Relaxed structures: P-3m1 HfTe2(0001) on R-3m Sb(0001)

9 cells of HfTe2(0001) on 7 of Sb(0001), with [2-1-10] along [41-50]; the film is strained by −3.7% and −3.7% in the plane and +2.8% along its normal. The learned potential PET-MAD placed the film on the substrate, for up to three pairs of terminations. DFT then relaxed up to 6 Å on each side of the interface, with the rest of the substrate held and the rest of the film rigid, and the same atoms of each slab alone.

The interface (18 Hf, 56 Sb and 36 Te atoms), relaxed in r2SCAN+rVV10:
110
Lattice="-2.1648 11.2488 0 -8.6593 -7.4992 0 0 0 40.32" pbc="T T F"
Sb -8.659 -7.494 6.751
Sb -6.494 -3.744 6.751
Sb -8.659 0.005 6.751
Sb -4.329 0.005 6.751
Sb -6.494 3.755 6.751
Sb -2.164 3.755 6.751
Sb -4.329 7.504 6.751
Sb -8.656 -2.495 8.253
Sb -4.327 -2.495 8.253
Sb -6.492 1.255 8.253
Sb -2.162 1.255 8.253
Sb -8.656 5.004 8.253
Sb -4.327 5.004 8.253
Sb -2.162 8.754 8.253
Sb -8.654 -4.996 10.572
Sb -6.49 -1.246 10.572
Sb -2.16 -1.246 10.572
Sb -8.654 2.503 10.572
Sb -4.325 2.503 10.572
Sb -6.49 6.253 10.572
Sb -2.16 6.253 10.572
Sb -6.495 -3.75 12.062
Sb -8.659 0 12.062
Sb -4.33 0 12.062
Sb 0 0 12.062
Sb -6.495 3.75 12.062
Sb -2.165 3.75 12.062
Sb -4.33 7.499 12.062
Sb -8.659 -2.5 14.324
Sb -4.33 -2.5 14.324
Sb -6.495 1.25 14.324
Sb -2.165 1.25 14.324
Sb -8.659 5 14.324
Sb -4.33 5 14.324
Sb -2.165 8.749 14.324
Sb -8.662 -5.002 15.827
Sb -6.498 -1.252 15.828
Sb -2.167 -1.249 15.828
Sb -8.665 2.498 15.828
Sb -4.33 2.499 15.826
Sb -6.499 6.245 15.827
Sb -2.17 6.25 15.827
Sb -6.47 -3.775 18.118
Sb -8.68 -0.019 18.113
Sb -4.321 0.025 18.108
Sb -2.176 3.744 18.075
Sb -6.479 3.761 18.088
Sb -4.306 7.483 18.082
Sb -10.818 3.748 18.162
Sb -8.666 -2.542 19.603
Sb -4.289 -2.491 19.592
Sb -6.518 1.265 19.599
Sb -2.168 1.288 19.648
Sb -4.317 4.998 19.627
Sb -8.619 4.979 19.657
Sb -2.182 8.728 19.654
Te -7.867 -5.308 23.005
Te -2.086 -0.354 23.007
Te -9.275 2.175 22.998
Te -2.794 3.42 23.005
Te -6.41 4.667 23.005
Te -3.527 7.17 23.005
Te -4.991 -2.833 23.068
Te -8.562 -1.551 23.058
Te -5.664 0.9 23.061
Hf -8.572 -7.403 24.804
Hf -5.694 -4.918 24.842
Hf -9.296 -3.645 24.84
Hf -2.801 -2.415 24.843
Hf -10.021 0.111 24.836
Hf -3.5 1.342 24.842
Hf -7.119 2.595 24.834
Hf -4.24 5.091 24.828
Hf -6.404 -1.154 24.887
Te -1.336 1.767 26.638
Te -4.95 3.02 26.639
Te -8.576 4.259 26.637
Te -2.079 5.53 26.64
Te -5.685 6.758 26.643
Te -2.796 9.283 26.637
Te -7.132 -3.242 26.664
Te -4.221 -0.729 26.665
Te -7.855 0.536 26.659
Te -7.837 -5.294 29.921
Te -4.95 -2.795 29.921
Te -8.558 -1.545 29.921
Te -2.064 -0.295 29.921
Te -5.672 0.955 29.921
Te -9.28 2.205 29.921
Te -2.785 3.455 29.921
Te -6.393 4.705 29.921
Te -3.507 7.204 29.921
Hf -8.559 -7.388 31.733
Hf -5.672 -4.888 31.733
Hf -9.28 -3.639 31.733
Hf -2.786 -2.389 31.733
Hf -6.394 -1.139 31.733
Hf -10.002 0.111 31.733
Hf -3.507 1.361 31.733
Hf -7.115 2.611 31.733
Hf -4.229 5.111 31.733
Te -7.116 -3.215 33.545
Te -4.23 -0.716 33.545
Te -7.838 0.534 33.545
Te -1.344 1.784 33.545
Te -4.952 3.034 33.545
Te -8.56 4.284 33.545
Te -2.065 5.534 33.545
Te -5.673 6.783 33.545
Te -2.787 9.283 33.545

The strained slab of P-3m1 HfTe2(0001) alone (18 Hf and 36 Te atoms), relaxed in r2SCAN+rVV10:
54
Lattice="-2.1648 11.2488 0 -8.6593 -7.4992 0 0 0 24" pbc="T T F"
Te -7.846 -5.321 6.714
Te -4.959 -2.821 6.715
Te -8.568 -1.57 6.714
Te -2.074 -0.322 6.714
Te -5.682 0.929 6.714
Te -9.29 2.179 6.714
Te -2.795 3.429 6.714
Te -6.404 4.678 6.714
Te -3.518 7.177 6.714
Hf -8.566 -7.409 8.528
Hf -5.678 -4.907 8.527
Hf -9.283 -3.658 8.527
Hf -2.79 -2.41 8.528
Hf -6.396 -1.156 8.528
Hf -10.005 0.09 8.527
Hf -3.512 1.343 8.528
Hf -7.122 2.594 8.528
Hf -4.234 5.091 8.528
Te -7.123 -3.237 10.342
Te -4.237 -0.737 10.342
Te -7.845 0.513 10.342
Te -1.35 1.763 10.342
Te -4.96 3.013 10.342
Te -8.568 4.263 10.342
Te -2.072 5.512 10.342
Te -5.681 6.763 10.343
Te -2.795 9.262 10.342
Te -7.836 -5.321 13.662
Te -4.95 -2.822 13.662
Te -8.558 -1.572 13.662
Te -2.063 -0.322 13.662
Te -5.671 0.928 13.662
Te -9.279 2.178 13.662
Te -2.785 3.428 13.662
Te -6.393 4.678 13.662
Te -3.506 7.177 13.662
Hf -9.28 -3.665 15.474
Hf -6.394 -1.166 15.474
Hf -10.002 0.084 15.474
Hf -3.507 1.334 15.474
Hf -7.115 2.584 15.474
Hf -10.723 3.834 15.474
Hf -4.229 5.084 15.474
Hf -7.837 6.333 15.474
Hf -4.95 8.833 15.474
Te -7.116 -3.242 17.286
Te -4.23 -0.743 17.286
Te -7.838 0.507 17.286
Te -1.343 1.757 17.286
Te -4.951 3.007 17.286
Te -8.559 4.257 17.286
Te -2.065 5.507 17.286
Te -5.673 6.757 17.286
Te -2.786 9.256 17.286
